Relaxed crystal structures

TlCu3S3 (Pm-3n), relaxed in r2SCAN:
{"group": "Pm-3n", "cell": {"a": 6.441}, "sites": [["Tl", "2a", 0, 0, 0], ["Cu", "6c", 0.25, 0, 0.5], ["S", "6d", 0.25, 0.5, 0]]}

NdCu3S3 (P-31m), relaxed in r2SCAN:
{"group": "P-31m", "cell": {"a": 6.725, "c": 6.541}, "sites": [["Nd", "2c", "1/3", "2/3", 0], ["Cu", "6k", 0.3423, 0, 0.3692], ["S", "6k", 0.3282, 0, 0.7368]]}

Cu3ScSe3 (R-3), relaxed in r2SCAN:
{"group": "R-3", "cell": {"a": 6.813, "c": 19.297}, "sites": [["Cu", "18f", -0.0006, 0.3474, 0.1278], ["Sc", "6c", 0, 0, 0.3333], ["Se", "18f", 0.0011, 0.3297, 0.9221]]}

ErCu3Se3 (P-31m), relaxed in r2SCAN:
{"group": "P-31m", "cell": {"a": 6.922, "c": 6.54}, "sites": [["Er", "2c", "1/3", "2/3", 0], ["Cu", "6k", 0.352, 0, 0.3745], ["Se", "6k", 0.3222, 0, 0.7557]]}

ErCu3Se3 (R-3), no spin, relaxed in r2SCAN:
{"group": "R-3", "cell": {"a": 6.923, "c": 19.669}, "sites": [["Er", "6c", 0, 0, 0.3337], ["Cu", "18f", 0.0031, 0.3527, 0.126], ["Se", "18f", 0.0017, 0.3256, 0.9187]]}

LaCu3Se3 (P-31m), relaxed in r2SCAN:
{"group": "P-31m", "cell": {"a": 7.06, "c": 6.869}, "sites": [["La", "2c", "1/3", "2/3", 0], ["Cu", "6k", 0.3523, 0, 0.3738], ["Se", "6k", 0.321, 0, 0.7369]]}

Ba2Cu2S3 (C2/m), relaxed in r2SCAN:
{"group": "C2/m", "cell": {"a": 13.837, "b": 4.133, "c": 6.417, "beta": 99.31}, "sites": [["Ba", "4i", 0.355, 0, 0.7718], ["Cu", "4i", 0.1134, 0, 0.774], ["S", "2a", 0, 0, 0], ["S", "4i", 0.3252, 0, 0.2759]]}

TbCu3Te3 (R-3), relaxed in r2SCAN:
{"group": "R-3", "cell": {"a": 7.415, "c": 21.085}, "sites": [["Tb", "6c", 0, 0, 0.1631], ["Cu", "18f", 0.0204, 0.3693, 0.6262], ["Te", "18f", 0.0067, 0.3205, 0.417]]}

TbCu3Te3 (Pnnm), relaxed in r2SCAN:
{"group": "Pnnm", "cell": {"a": 6.939, "b": 7.64, "c": 12.744}, "sites": [["Tb", "4e", 0, 0, 0.1621], ["Cu", "4g", 0.3736, 0.1268, 0], ["Cu", "8h", 0.1226, 0.6308, 0.1753], ["Te", "4g", 0.2511, 0.8009, 0], ["Te", "8h", 0.238, 0.8175, 0.3374]]}

TlCu3Te3 (R-3), relaxed in r2SCAN:
{"group": "R-3", "cell": {"a": 7.115, "c": 25.35}, "sites": [["Tl", "6c", 0, 0, 0.1642], ["Cu", "18f", 0.0043, 0.3264, 0.9702], ["Te", "18f", 0.0042, 0.3423, 0.0719]]}

TlCu3Se3 (R-3), relaxed in r2SCAN:
{"group": "R-3", "cell": {"a": 6.791, "c": 23.705}, "sites": [["Tl", "6c", 0, 0, 0.1662], ["Cu", "18f", 0.0015, 0.3377, 0.6323], ["Se", "18f", 0.0009, 0.3306, 0.4027]]}
